Relaxed structures from a DFT study of F in place of one Ni atom 3.8 Å below the Si-terminated NiSi2(111) surface

They can include metastable forms, forms that only their symmetry keeps from distorting, and reference structures, such as a clean host or a free molecule. Many lattices were held, and may come from another functional. Learned potentials proposed many of the starting structures, and made any amorphous part.

A slab (1 F, 15 Ni and 32 Si atoms), relaxed in rev-vdW-DF2 with the first 16 atoms held:
48
Lattice="7.6835 0 0 -3.8417 6.6541 0 0 0 24.5" pbc="T T F"
Si 0 2.218 5.5
Si 3.842 2.218 5.5
Si -1.921 5.545 5.5
Si 1.921 5.545 5.5
Ni 1.921 1.109 6.284
Ni 5.763 1.109 6.284
Ni 0 4.436 6.284
Ni 3.842 4.436 6.284
Si 0 0 7.068
Si 3.842 0 7.068
Si -1.921 3.327 7.068
Si 1.921 3.327 7.068
Si 1.921 1.109 8.637
Si 5.763 1.109 8.637
Si 0 4.436 8.637
Si 3.842 4.436 8.637
Ni 3.835 0.001 9.432
Ni -1.924 3.342 9.426
Ni 1.923 3.325 9.401
Ni -3.83 6.641 9.435
Si -0.004 2.216 10.201
Si 3.837 2.226 10.21
Si 1.914 5.538 10.219
Si -1.915 5.546 10.286
Si 3.805 0.009 11.798
Si 1.869 3.327 11.751
Si 5.745 3.348 11.791
Si 3.841 6.611 11.81
Ni -0.028 2.183 12.504
Ni 3.794 2.247 12.522
Ni 1.872 5.517 12.542
Ni -1.908 5.538 12.713
Si 5.73 1.098 13.282
Si 1.871 1.144 13.371
Si -0.01 4.402 13.429
Si 3.799 4.432 13.399
Si 3.805 2.204 14.843
Si -0.187 2.493 14.943
Si 1.925 5.552 14.952
Si -2.051 5.764 15.09
Ni 5.743 1.112 15.518
Ni 1.7 1.451 15.605
Ni 3.866 4.44 15.69
F -0.742 5.724 16.116
Si 7.601 0.088 16.405
Si 1.456 3.709 16.444
Si 5.588 3.174 16.547
Si 3.35 2.361 17.236

A slab (1 F, 15 Ni and 32 Si atoms), relaxed in rev-vdW-DF2 with the first 16 atoms held:
48
Lattice="7.6835 0 0 -3.8417 6.6541 0 0 0 24.5" pbc="T T F"
Si 0 2.218 5.5
Si 3.842 2.218 5.5
Si -1.921 5.545 5.5
Si 1.921 5.545 5.5
Ni 1.921 1.109 6.284
Ni 5.763 1.109 6.284
Ni 0 4.436 6.284
Ni 3.842 4.436 6.284
Si 0 0 7.068
Si 3.842 0 7.068
Si -1.921 3.327 7.068
Si 1.921 3.327 7.068
Si 1.921 1.109 8.637
Si 5.763 1.109 8.637
Si 0 4.436 8.637
Si 3.842 4.436 8.637
Ni 3.845 0.001 9.414
Ni 7.676 0.005 9.447
Ni 1.925 3.324 9.415
Ni 5.763 3.323 9.414
Si 0.003 2.232 10.23
Si 3.845 2.215 10.213
Si -1.916 5.542 10.212
Si 1.911 5.535 10.229
Si 7.67 0.009 11.812
Si -1.919 3.329 11.773
Si 1.928 3.323 11.778
Si -0.003 6.647 11.772
Ni 3.842 2.214 12.543
Ni -1.923 5.546 12.54
Ni 0.005 2.257 12.591
Ni 1.893 5.523 12.584
Si 1.921 1.098 13.319
Si 5.765 1.109 13.31
Si 3.842 4.438 13.315
Si -0.02 4.447 13.465
Si 3.916 2.156 14.957
Si 0.061 2.277 14.99
Si -1.795 5.411 14.964
Si 1.84 5.492 14.995
Ni 1.998 1.005 15.598
Ni 5.852 1.1 15.608
Ni 3.833 4.392 15.594
Si 1.921 3.269 16.265
Si -3.791 6.606 16.329
Si 5.765 3.316 16.401
Si 0.069 6.629 16.41
F 1.546 3.468 17.838

A slab (1 F, 15 Ni and 32 Si atoms), relaxed in rev-vdW-DF2 with the first 16 atoms held:
48
Lattice="7.6835 0 0 -3.8417 6.6541 0 0 0 24.5" pbc="T T F"
Si 0 2.218 5.5
Si 3.842 2.218 5.5
Si -1.921 5.545 5.5
Si 1.921 5.545 5.5
Ni 1.921 1.109 6.284
Ni 5.763 1.109 6.284
Ni 0 4.436 6.284
Ni 3.842 4.436 6.284
Si 0 0 7.068
Si 3.842 0 7.068
Si -1.921 3.327 7.068
Si 1.921 3.327 7.068
Si 1.921 1.109 8.637
Si 5.763 1.109 8.637
Si 0 4.436 8.637
Si 3.842 4.436 8.637
Ni 7.657 0.02 9.337
Ni -1.912 3.334 9.421
Ni 1.932 3.321 9.419
Ni -0.031 6.64 9.503
Si 0.019 2.19 10.215
Si 1.929 5.546 10.219
Si 3.884 2.226 10.253
Si -1.964 5.537 10.365
Si 3.882 6.551 11.645
Si 2.015 3.29 11.762
Si -1.665 3.38 11.785
Si 3.848 0.031 11.9
Ni 0.232 1.985 12.552
Ni 4.094 2.428 12.602
Ni 1.972 5.524 12.596
Si 5.886 1.105 13.339
Si 2.227 1.174 13.328
Si 0.096 4.288 13.258
Si 3.679 4.381 13.566
F -2.516 5.379 13.662
Si 0.077 2.156 14.928
Si 3.926 2.238 15.02
Si 1.987 5.518 15.045
Si -1.917 5.512 15.472
Ni 2.002 1.09 15.646
Ni 0.021 4.391 15.572
Ni 5.836 1.088 15.671
Ni 3.831 4.381 15.943
Si 0.104 6.642 16.402
Si -1.847 3.241 16.492
Si 1.885 3.271 16.461
Si 0.025 0.034 16.561

A slab (1 F, 15 Ni and 32 Si atoms), relaxed in rev-vdW-DF2 with the first 16 atoms held:
48
Lattice="7.6835 0 0 -3.8417 6.6541 0 0 0 24.5" pbc="T T F"
Si 0 2.218 5.5
Si 3.842 2.218 5.5
Si -1.921 5.545 5.5
Si 1.921 5.545 5.5
Ni 1.921 1.109 6.284
Ni 5.763 1.109 6.284
Ni 0 4.436 6.284
Ni 3.842 4.436 6.284
Si 0 0 7.068
Si 3.842 0 7.068
Si -1.921 3.327 7.068
Si 1.921 3.327 7.068
Si 1.921 1.109 8.637
Si 5.763 1.109 8.637
Si 0 4.436 8.637
Si 3.842 4.436 8.637
Ni 7.655 0.015 9.37
Ni 1.929 3.318 9.441
Ni 3.825 0.003 9.531
Ni -1.902 3.324 9.463
Si -1.921 5.529 9.973
Si 0.051 2.189 10.241
Si 1.909 5.506 10.248
Si 3.868 2.247 10.306
Si 7.43 0.021 11.708
F -2.635 5.573 11.684
Si -1.695 3.197 11.84
Si 1.979 3.291 11.845
Si 3.854 0.073 11.932
Ni 0.186 1.979 12.616
Ni 4.003 2.402 12.684
Ni 1.893 5.505 12.664
Si -0.093 4.341 13.259
Si 2.115 1.037 13.4
Si 5.778 1.094 13.449
Si 3.746 4.452 13.675
Si -2.175 5.48 14.949
Si -0.108 2.159 14.982
Si 3.719 2.194 15.071
Si 1.783 5.475 15.072
Ni -0.222 4.395 15.564
Ni 1.785 1.035 15.693
Ni 5.656 1.057 15.742
Ni 3.624 4.341 15.99
Si -0.123 6.587 16.397
Si 1.674 3.246 16.496
Si 5.638 3.273 16.474
Si 3.726 6.605 16.516
